Relaxed structures: I4/mmm SrO2(001) on R-3c Al2O3(0001)

5 cells of SrO2(001) on 3 of Al2O3(0001), with [110] along [1-210]; the film is strained by −1.2% and −4.9% in the plane and +2.1% along its normal. The learned potential PET-MAD placed the film on the substrate, for up to three pairs of terminations. DFT then relaxed up to 6 Å on each side of the interface, with the rest of the substrate held and the rest of the film rigid, and the same atoms of each slab alone.

The interface (48 Al, 132 O and 30 Sr atoms), relaxed in r2SCAN+rVV10:
210
Lattice="4.7491 0 0 -2.3745 12.3384 0 0 0 50.4" pbc="T T F"
Al 0.001 2.742 6.944
Al 2.375 6.855 6.944
Al 0.001 10.968 6.944
O 3.249 0.062 7.136
O 0.804 1.268 7.136
O 3.071 2.781 7.136
O 0.875 4.175 7.136
O 3.178 5.381 7.136
O 0.697 6.894 7.136
O -1.5 8.288 7.136
O 0.804 9.494 7.136
O -1.678 11.007 7.136
Al 2.375 1.37 8.019
Al 0 5.483 8.019
Al 2.375 9.595 8.019
Al 0 0 8.282
Al 2.375 4.112 8.282
Al 0 8.225 8.282
O 1.637 0.089 9.283
O 3.853 1.371 9.284
O 1.634 2.649 9.282
O -0.737 4.202 9.283
O 1.478 5.484 9.284
O -0.74 6.762 9.282
O 1.637 8.314 9.283
O -0.896 9.596 9.284
O 1.634 10.875 9.282
Al 0 2.741 10.158
Al 2.375 6.854 10.158
Al 0 10.967 10.158
Al 2.374 1.371 10.614
Al 0 5.484 10.614
Al 2.374 9.597 10.614
O 0.727 1.482 11.46
O 3.295 2.742 11.46
O 0.727 4.001 11.46
O 3.102 5.595 11.46
O 0.92 6.855 11.46
O 3.102 8.114 11.46
O 0.727 9.708 11.46
O -1.454 10.967 11.46
O 0.727 12.227 11.46
Al 0 0 12.298
Al 2.375 4.113 12.298
Al 0 8.226 12.298
Al 0 2.742 12.781
Al 2.374 6.855 12.781
Al 0 10.967 12.781
O 1.454 0 13.619
O 4.022 1.26 13.619
O 1.647 2.853 13.619
O 3.829 4.113 13.619
O 1.647 5.372 13.619
O -0.727 6.966 13.619
O 1.454 8.226 13.619
O -0.727 9.485 13.619
O 1.647 11.079 13.619
Al 2.374 1.371 14.457
Al 0 5.484 14.457
Al 2.374 9.597 14.457
Al 0 0 14.94
Al 2.375 4.113 14.94
Al 0 8.226 14.94
O 3.102 0.111 15.778
O 0.92 1.371 15.778
O 3.102 2.631 15.778
O 0.727 4.224 15.778
O 3.295 5.484 15.778
O 0.727 6.743 15.778
O 3.102 8.337 15.778
O 0.92 9.597 15.778
O -1.647 10.856 15.778
Al 0 2.742 16.616
Al 2.374 6.855 16.616
Al 0 10.967 16.616
Al 2.374 1.371 17.098
Al 0 5.484 17.098
Al 2.374 9.597 17.098
O 4.022 1.482 17.936
O 1.454 2.742 17.936
O -0.727 4.001 17.936
O 1.647 5.595 17.936
O -0.92 6.855 17.936
O 1.647 8.114 17.936
O -0.727 9.708 17.936
O 1.454 10.967 17.936
O -0.727 12.227 17.936
Al 0.02 0.038 18.839
Al 2.368 4.115 18.777
Al -0.02 8.188 18.816
Al 0.011 10.961 19.098
Al -0.012 2.757 19.284
Al 2.369 6.855 19.281
O 0.714 1.258 20.136
O 3.076 2.809 20.11
O 0.901 4.125 20.075
O 3.121 5.388 20.071
O 0.714 7.004 20.116
O -1.465 8.242 20.134
O 0.744 9.617 20.201
O -1.5 11.046 20.178
O 0.877 12.267 20.183
Al -0.027 5.476 21.097
Al 2.377 1.456 21.242
Al 2.416 9.547 21.25
Al 2.345 4.13 21.352
Al 0.033 0.073 21.516
Al 0.01 8.171 21.493
Al 0.054 10.972 21.524
O 3.921 4.218 22.173
O 1.475 5.455 22.15
O 1.66 10.944 22.243
O 1.656 0.053 22.258
O 3.921 1.393 22.343
O 1.64 2.755 22.325
O -0.723 6.795 22.344
O 1.612 8.269 22.332
O -0.793 9.602 22.266
Al -0.019 2.855 22.828
Al 2.357 6.771 22.801
O -0.192 3.599 24.514
O 2.188 5.982 24.468
Sr -0.354 10.975 24.474
O 2.121 1.109 25.072
O -0.251 8.51 25.05
Sr -0.152 6.089 25.237
O 2.016 10.967 25.168
Sr 2.225 3.522 25.447
Sr 4.518 0.9 26.015
O -0.129 3.448 25.998
O 2.251 6.136 25.952
Sr 2.148 8.685 26.007
O -1.943 10.964 26.448
O 2.162 1.376 26.546
O -0.208 8.159 26.508
O -0.172 1.157 28.403
O 2.219 3.611 28.373
O -0.155 5.997 28.374
O 2.204 8.454 28.401
O -0.121 10.967 28.379
Sr 2.209 1.08 29.091
Sr -0.165 8.514 29.082
Sr 2.24 10.969 29.128
Sr -0.155 3.581 29.211
Sr 2.22 6.029 29.207
O -0.153 1.099 29.881
O 2.221 3.566 29.881
O -0.153 6.034 29.881
O 2.221 8.502 29.881
O -0.153 10.969 29.881
O 2.221 1.099 31.765
O -0.154 3.567 31.765
O 2.221 6.035 31.765
O -0.154 8.502 31.765
O 2.221 10.97 31.765
Sr -0.153 1.1 32.519
Sr 2.221 3.568 32.519
Sr -0.153 6.036 32.519
Sr 2.221 8.503 32.519
Sr -0.153 10.971 32.519
O 2.221 1.099 33.271
O -0.153 3.566 33.271
O 2.221 6.034 33.271
O -0.153 8.502 33.271
O 2.221 10.969 33.271
O -0.154 1.099 35.155
O 2.221 3.567 35.155
O -0.154 6.035 35.155
O 2.221 8.502 35.155
O -0.154 10.97 35.155
Sr 2.221 1.1 35.908
Sr -0.153 3.568 35.908
Sr 2.221 6.036 35.908
Sr -0.153 8.503 35.908
Sr 2.221 10.971 35.908
O -0.153 1.099 36.66
O 2.221 3.566 36.66
O -0.153 6.034 36.66
O 2.221 8.502 36.66
O -0.153 10.969 36.66
O 2.221 1.099 38.544
O -0.154 3.567 38.544
O 2.221 6.035 38.544
O -0.154 8.502 38.544
O 2.221 10.97 38.544
Sr -0.155 1.101 39.286
Sr 2.22 3.569 39.286
Sr -0.155 6.037 39.286
Sr 2.22 8.504 39.286
Sr -0.155 10.972 39.286
O 2.219 1.102 40.041
O -0.155 3.57 40.041
O 2.219 6.038 40.041
O -0.155 8.505 40.041
O 2.219 10.973 40.041
O -0.152 1.095 41.942
O 2.222 3.562 41.942
O -0.152 6.03 41.942
O 2.222 8.498 41.942
O -0.152 10.965 41.942
Sr 2.223 1.094 42.658
Sr -0.152 3.562 42.658
Sr 2.223 6.03 42.658
Sr -0.152 8.498 42.658
Sr 2.223 10.965 42.658
O -0.152 1.092 43.454
O 2.223 3.559 43.454
O -0.152 6.027 43.454
O 2.223 8.495 43.454
O -0.152 10.962 43.454

The strained slab of I4/mmm SrO2(001) alone (60 O and 30 Sr atoms), relaxed in r2SCAN+rVV10:
90
Lattice="4.7491 0 0 -2.3745 12.3384 0 0 0 32" pbc="T T F"
O 2.206 1.099 6.78
O -0.169 3.566 6.781
O 2.206 6.034 6.781
O -0.169 8.502 6.781
O 2.206 10.969 6.78
Sr -0.169 1.099 7.578
Sr 2.206 3.567 7.58
Sr -0.169 6.034 7.58
Sr 2.206 8.502 7.579
Sr -0.168 10.97 7.579
O 2.206 1.099 8.287
O -0.169 3.566 8.288
O 2.206 6.034 8.288
O -0.168 8.502 8.288
O 2.206 10.97 8.287
O -0.169 1.103 10.177
O 2.205 3.571 10.177
O -0.169 6.038 10.177
O 2.205 8.506 10.177
O -0.169 10.974 10.177
Sr 2.205 1.103 10.918
Sr -0.169 3.57 10.918
Sr 2.205 6.038 10.92
Sr -0.169 8.506 10.916
Sr 2.205 10.973 10.919
O -0.169 1.102 11.669
O 2.205 3.57 11.669
O -0.169 6.038 11.669
O 2.205 8.505 11.669
O -0.169 10.973 11.669
O 2.204 1.103 13.553
O -0.17 3.571 13.553
O 2.204 6.038 13.553
O -0.17 8.506 13.553
O 2.204 10.974 13.553
Sr -0.169 1.104 14.307
Sr 2.205 3.572 14.307
Sr -0.169 6.039 14.307
Sr 2.205 8.507 14.307
Sr -0.169 10.975 14.307
O 2.205 1.102 15.059
O -0.169 3.57 15.059
O 2.205 6.038 15.059
O -0.169 8.505 15.059
O 2.205 10.973 15.059
O -0.17 1.103 16.943
O 2.204 3.571 16.943
O -0.17 6.038 16.943
O 2.205 8.506 16.943
O -0.17 10.974 16.943
Sr 2.205 1.104 17.697
Sr -0.169 3.572 17.697
Sr 2.205 6.039 17.697
Sr -0.169 8.507 17.697
Sr 2.205 10.975 17.697
O -0.169 1.102 18.449
O 2.205 3.57 18.449
O -0.169 6.038 18.449
O 2.205 8.505 18.449
O -0.169 10.973 18.449
O 2.204 1.103 20.333
O -0.17 3.571 20.333
O 2.204 6.038 20.333
O -0.17 8.506 20.333
O 2.204 10.974 20.333
Sr -0.171 1.105 21.075
Sr 2.204 3.573 21.075
Sr -0.171 6.04 21.075
Sr 2.204 8.508 21.075
Sr -0.171 10.976 21.075
O 2.203 1.106 21.83
O -0.172 3.574 21.83
O 2.203 6.041 21.83
O -0.172 8.509 21.83
O 2.203 10.977 21.83
O -0.169 1.098 23.73
O 2.206 3.566 23.73
O -0.169 6.034 23.73
O 2.206 8.501 23.73
O -0.169 10.969 23.73
Sr 2.207 1.098 24.447
Sr -0.168 3.566 24.447
Sr 2.207 6.034 24.447
Sr -0.168 8.501 24.447
Sr 2.207 10.969 24.447
O -0.168 1.095 25.243
O 2.207 3.563 25.243
O -0.168 6.031 25.243
O 2.207 8.498 25.243
O -0.168 10.966 25.243
